Relaxed structures: P31c Si3N4(10-10) on Fm-3m Rb2S(110)

1 cell of Si3N4(10-10) on 1 of Rb2S(110), with [0001] along [1-10]; the film is strained by −0.4% and −2.8% in the plane and +1.0% along its normal. The learned potential PET-MAD placed the film on the substrate, for up to three pairs of terminations. DFT then relaxed up to 6 Å on each side of the interface, with the rest of the substrate held and the rest of the film rigid, and the same atoms of each slab alone.

The interface (48 N, 14 Rb, 7 S and 36 Si atoms), relaxed in r2SCAN+rVV10:
105
Lattice="5.4566 0 0 0 7.7169 0 0 0 51.2" pbc="T T F"
Rb 2.724 1.824 6.695
Rb 2.725 5.889 6.695
S 5.448 7.713 6.926
S 2.721 3.857 9.372
Rb 5.454 1.948 9.518
Rb 5.452 5.764 9.523
S 0 0 12.203
Rb 2.728 1.929 12.203
Rb 2.728 5.788 12.203
Rb 0 1.929 14.931
S 2.728 3.858 14.931
Rb 0 5.788 14.931
S 0 0 17.66
Rb 2.728 1.929 17.66
Rb 2.728 5.788 17.66
Rb 0.013 5.73 20.306
Rb 5.456 1.967 20.425
S 2.732 3.86 20.352
Rb 2.786 5.803 23.02
S 0.036 7.691 22.997
Rb 2.612 2.325 23.643
Si 0.335 7.572 25.089
N 2.679 4.434 25.637
N 1.978 7.189 25.551
N 0.529 1.418 25.892
N 4.642 6.653 25.919
Si 3.033 5.963 26.106
N 3.282 1.937 26.294
Si 2.033 0.884 26.576
Si 3.04 3.551 27.036
Si 4.799 1.81 27.052
N 4.673 3.379 27.732
Si 4.803 6.674 27.662
N 3.296 5.894 27.878
N 4.803 0.557 28.247
N 2.017 0.508 28.255
N 1.881 3.273 28.347
N 0.64 5.791 28.251
Si 0.407 4.144 28.694
Si 2.047 6.6 28.792
Si 2.052 1.848 29.314
Si 4.792 0.842 29.924
N 0.698 1.751 30.363
N 3.409 1.761 30.354
N 0.136 4.359 30.414
N 1.981 6.503 30.509
N 4.679 7.085 30.825
Si 0.454 5.926 31.108
Si 0.45 3.029 31.476
Si 3.181 6.886 31.668
Si 3.18 2.068 32.036
N 1.95 3.227 32.317
N 4.683 2.688 32.632
N 2.851 0.512 32.698
N 0.686 5.589 32.794
N 3.418 5.614 32.82
Si 2.068 4.672 33.25
Si 4.8 5.693 33.838
Si 3.169 0.306 34.384
Si 4.798 2.764 34.358
N 4.672 7.209 34.65
N 3.41 1.929 34.928
N 0.682 1.926 34.988
N 2.074 4.381 34.957
N 4.803 4.38 34.96
N 1.945 7.21 35.269
Si 0.44 0.306 35.534
Si 2.068 2.765 35.558
Si 2.071 5.694 36.079
Si 4.795 4.672 36.666
N 0.687 5.618 37.095
N 3.412 5.587 37.124
N 0.121 0.513 37.219
N 1.956 2.687 37.285
N 4.679 3.227 37.599
Si 0.454 2.068 37.882
Si 0.45 6.887 38.249
Si 3.181 3.028 38.441
Si 3.18 5.926 38.81
N 1.95 7.086 39.09
N 4.683 6.546 39.405
N 3.426 1.748 39.543
N 2.851 4.37 39.471
N 0.683 1.761 39.561
Si 2.065 0.841 39.983
Si 4.777 1.849 40.59
Si 4.757 6.628 41.124
Si 3.136 4.154 41.198
N 4.612 3.279 41.524
N 3.345 5.81 41.643
N 4.75 0.533 41.675
N 2.074 0.567 41.663
N 0.539 5.916 42.025
N 1.935 3.403 42.149
Si 2.024 6.669 42.187
Si 2.073 1.85 42.83
Si 0.28 3.541 42.871
Si 4.832 0.937 43.351
N 0.601 1.963 43.63
Si 0.268 5.893 43.841
N 3.266 1.407 43.979
N 1.891 6.593 43.995
N 5.236 4.412 44.184
N 4.749 7.2 44.345
Si 3.123 7.525 44.514

The strained slab of P31c Si3N4(10-10) alone (48 N and 36 Si atoms), relaxed in r2SCAN+rVV10:
84
Lattice="5.4566 0 0 0 7.7169 0 0 0 33.6" pbc="T T F"
Si 0.41 7.508 7.239
N 2.032 7.187 7.394
N 2.531 4.401 7.545
N 4.634 6.579 7.74
N 0.547 1.388 7.773
Si 3.016 5.885 7.901
N 3.341 1.956 8.111
Si 2.117 0.925 8.392
Si 4.812 1.84 8.918
Si 3.022 3.536 8.868
N 4.672 3.397 9.592
Si 4.772 6.668 9.551
N 3.28 5.914 9.709
N 2.029 0.527 10.075
N 4.809 0.562 10.093
N 0.63 5.805 10.104
N 1.886 3.27 10.205
Si 0.417 4.149 10.54
Si 2.042 6.621 10.626
Si 2.054 1.849 11.16
Si 4.796 0.845 11.775
N 0.703 1.748 12.213
N 3.412 1.76 12.199
N 0.144 4.362 12.26
N 1.982 6.516 12.347
N 4.683 7.087 12.669
Si 0.457 5.928 12.952
Si 0.454 3.03 13.319
Si 3.184 6.888 13.511
Si 3.184 2.07 13.88
N 1.953 3.229 14.161
N 2.855 0.514 14.542
N 4.686 2.69 14.476
N 0.689 5.591 14.638
N 3.422 5.617 14.664
Si 2.072 4.674 15.094
Si 4.803 5.695 15.682
Si 3.172 0.308 16.228
Si 4.801 2.766 16.202
N 4.676 7.211 16.494
N 0.685 1.928 16.832
N 3.413 1.931 16.772
N 2.077 4.383 16.801
N 4.806 4.382 16.804
N 1.948 7.212 17.113
Si 0.444 0.308 17.378
Si 2.071 2.767 17.402
Si 2.074 5.696 17.923
Si 4.798 4.674 18.51
N 0.69 5.62 18.938
N 3.415 5.589 18.968
N 0.124 0.515 19.063
N 1.959 2.689 19.129
N 4.683 3.229 19.443
Si 0.457 2.07 19.726
Si 0.454 6.889 20.093
Si 3.184 3.03 20.285
Si 3.184 5.928 20.653
N 1.953 7.088 20.934
N 4.686 6.548 21.249
N 2.855 4.372 21.315
N 0.686 1.763 21.405
N 3.429 1.75 21.387
Si 2.069 0.843 21.827
Si 4.78 1.851 22.433
Si 3.139 4.156 23.042
Si 4.76 6.63 22.968
N 4.616 3.281 23.367
N 4.754 0.535 23.518
N 2.078 0.569 23.507
N 3.349 5.812 23.487
N 0.542 5.918 23.869
N 1.938 3.405 23.993
Si 2.027 6.671 24.031
Si 2.076 1.852 24.674
Si 0.283 3.543 24.715
Si 4.835 0.939 25.195
N 0.604 1.965 25.474
Si 0.271 5.895 25.685
N 3.27 1.409 25.823
N 1.894 6.595 25.839
N 5.239 4.414 26.027
N 4.752 7.202 26.189
Si 3.126 7.527 26.357

The interface (48 N, 14 Rb, 7 S and 36 Si atoms), relaxed in r2SCAN+rVV10:
105
Lattice="5.4566 0 0 0 7.7169 0 0 0 51.84" pbc="T T F"
Rb 2.724 1.824 6.599
Rb 2.725 5.889 6.599
S 5.448 7.713 6.83
S 2.721 3.857 9.276
Rb 5.454 1.948 9.421
Rb 5.452 5.764 9.427
S 0 0 12.107
Rb 2.728 1.929 12.107
Rb 2.728 5.788 12.107
Rb 0 1.929 14.835
S 2.728 3.858 14.835
Rb 0 5.788 14.835
S 0 0 17.564
Rb 2.728 1.929 17.564
Rb 2.728 5.788 17.564
S 2.716 3.853 20.182
Rb 5.329 5.745 20.248
Rb 0.116 1.864 20.416
Rb 2.248 6.067 22.703
Rb 3.438 2.579 23.105
S 4.859 7.597 23.209
N 0.731 2.325 24.586
Si 0.406 0.658 25.025
N 1.743 7.385 25.062
N 2.664 4.515 25.216
Si 1.643 3.203 25.602
Si 1.734 6.01 25.928
Si 4.044 4.848 26.518
N 0.127 5.679 26.689
N 5.152 0.707 26.78
N 2.944 5.973 27.13
N 1.409 2.896 27.227
N 4.097 3.373 27.414
Si 5.339 2.191 27.647
Si 5.332 7.059 27.886
Si 2.64 3.224 28.357
Si 2.65 6.184 28.752
N 1.341 7.265 28.891
N 4.19 6.797 29.231
N 0.091 1.873 29.346
N 2.339 4.587 29.34
N 2.843 1.942 29.471
Si 1.477 0.981 29.84
Si 4.257 2.01 30.446
Si 2.671 4.351 30.993
Si 4.3 6.808 30.967
N 4.174 3.536 31.259
N 2.912 5.973 31.537
N 1.576 0.709 31.566
N 4.305 0.707 31.569
N 0.184 5.97 31.597
N 1.447 3.537 31.878
Si 5.399 4.35 32.143
Si 1.57 6.809 32.167
Si 1.573 2.021 32.688
Si 4.297 0.999 33.275
N 0.189 1.945 33.703
N 2.914 1.914 33.733
N 5.08 4.557 33.828
N 1.458 6.731 33.894
N 4.182 7.271 34.208
Si 5.413 6.112 34.491
Si 5.409 3.214 34.858
Si 2.683 7.072 35.05
Si 2.682 2.253 35.418
N 1.452 3.413 35.699
N 4.185 2.873 36.014
N 2.353 0.698 36.08
N 0.188 5.774 36.177
N 2.921 5.8 36.203
Si 1.571 4.857 36.632
Si 4.302 5.879 37.221
Si 4.3 2.949 37.74
Si 2.671 0.492 37.766
N 4.174 7.394 38.032
N 2.912 2.115 38.311
N 1.576 4.567 38.339
N 4.305 4.565 38.343
N 0.184 2.112 38.37
N 1.447 7.396 38.652
Si 5.399 0.492 38.916
Si 1.57 2.951 38.941
Si 1.573 5.88 39.462
Si 4.246 4.839 40.056
N 0.16 5.788 40.435
N 2.88 5.769 40.532
N 5.074 0.725 40.581
N 1.464 2.916 40.678
N 4.088 3.394 40.974
Si 5.388 2.318 41.196
Si 5.405 7.069 41.547
Si 2.646 3.14 41.967
Si 2.671 6.108 42.218
N 1.404 7.248 42.464
N 4.207 6.731 42.7
N 0.18 2.178 42.845
N 2.498 4.562 43.013
N 2.853 1.782 43.162
Si 1.293 0.997 43.396
Si 4.408 2.031 44.068
Si 4.483 6.98 44.367
Si 3.325 4.567 44.568
N 5.433 0.615 44.672
N 4.175 3.296 45.091
N 3.48 6.08 45.255

The strained slab of P31c Si3N4(10-10) alone (48 N and 36 Si atoms), relaxed in r2SCAN+rVV10:
84
Lattice="5.4566 0 0 0 7.7169 0 0 0 34.56" pbc="T T F"
N 0.758 2.205 6.972
N 1.416 7.134 7.12
N 2.687 4.479 7.562
Si 0.602 0.7 7.662
Si 1.746 3.122 7.859
Si 1.667 5.888 8.164
Si 4.003 4.853 8.823
N 0.105 5.641 9.064
N 5.223 0.699 9.209
N 2.898 6.043 9.384
N 1.454 2.882 9.526
N 4.112 3.378 9.747
Si 5.382 2.245 10.013
Si 5.36 6.998 10.262
Si 2.659 3.211 10.678
Si 2.649 6.177 11.036
N 1.346 7.25 11.256
N 2.352 4.583 11.65
N 4.183 6.777 11.553
N 0.125 1.905 11.699
N 2.865 1.928 11.792
Si 1.494 0.981 12.176
Si 4.27 2.013 12.777
Si 2.67 4.35 13.318
Si 4.298 6.808 13.292
N 4.173 3.535 13.584
N 1.574 0.708 13.891
N 4.304 0.707 13.894
N 0.183 5.97 13.922
N 2.91 5.973 13.863
N 1.445 3.537 14.203
Si 5.397 4.35 14.468
Si 1.568 6.809 14.492
Si 1.571 2.021 15.013
Si 4.295 0.999 15.6
N 0.187 1.944 16.029
N 2.913 1.914 16.058
N 5.078 4.557 16.153
N 1.456 6.731 16.219
N 4.18 7.27 16.533
Si 5.411 6.112 16.816
Si 5.407 3.214 17.183
Si 2.681 7.072 17.375
Si 2.681 2.253 17.744
N 1.45 3.413 18.024
N 4.184 2.873 18.339
N 2.352 0.697 18.406
N 0.187 5.774 18.502
N 2.919 5.8 18.528
Si 1.569 4.857 18.957
Si 4.3 5.879 19.546
Si 2.67 0.492 20.091
Si 4.298 2.949 20.066
N 4.173 7.394 20.357
N 2.91 2.114 20.636
N 0.183 2.112 20.696
N 1.574 4.567 20.664
N 4.304 4.565 20.668
N 1.445 7.395 20.977
Si 5.397 0.492 21.242
Si 1.568 2.95 21.266
Si 1.571 5.879 21.787
Si 4.244 4.839 22.381
N 0.158 5.787 22.76
N 5.073 0.725 22.906
N 2.879 5.769 22.857
N 1.463 2.915 23.003
N 4.087 3.393 23.299
Si 5.386 2.318 23.521
Si 5.404 7.068 23.872
Si 2.645 3.139 24.293
Si 2.669 6.107 24.543
N 1.402 7.248 24.79
N 4.205 6.731 25.026
N 0.178 2.178 25.17
N 2.496 4.561 25.338
N 2.851 1.781 25.487
Si 1.291 0.996 25.721
Si 4.407 2.031 26.393
Si 4.481 6.98 26.692
Si 3.323 4.566 26.894
N 5.431 0.615 26.998
N 4.173 3.295 27.416
N 3.479 6.079 27.58
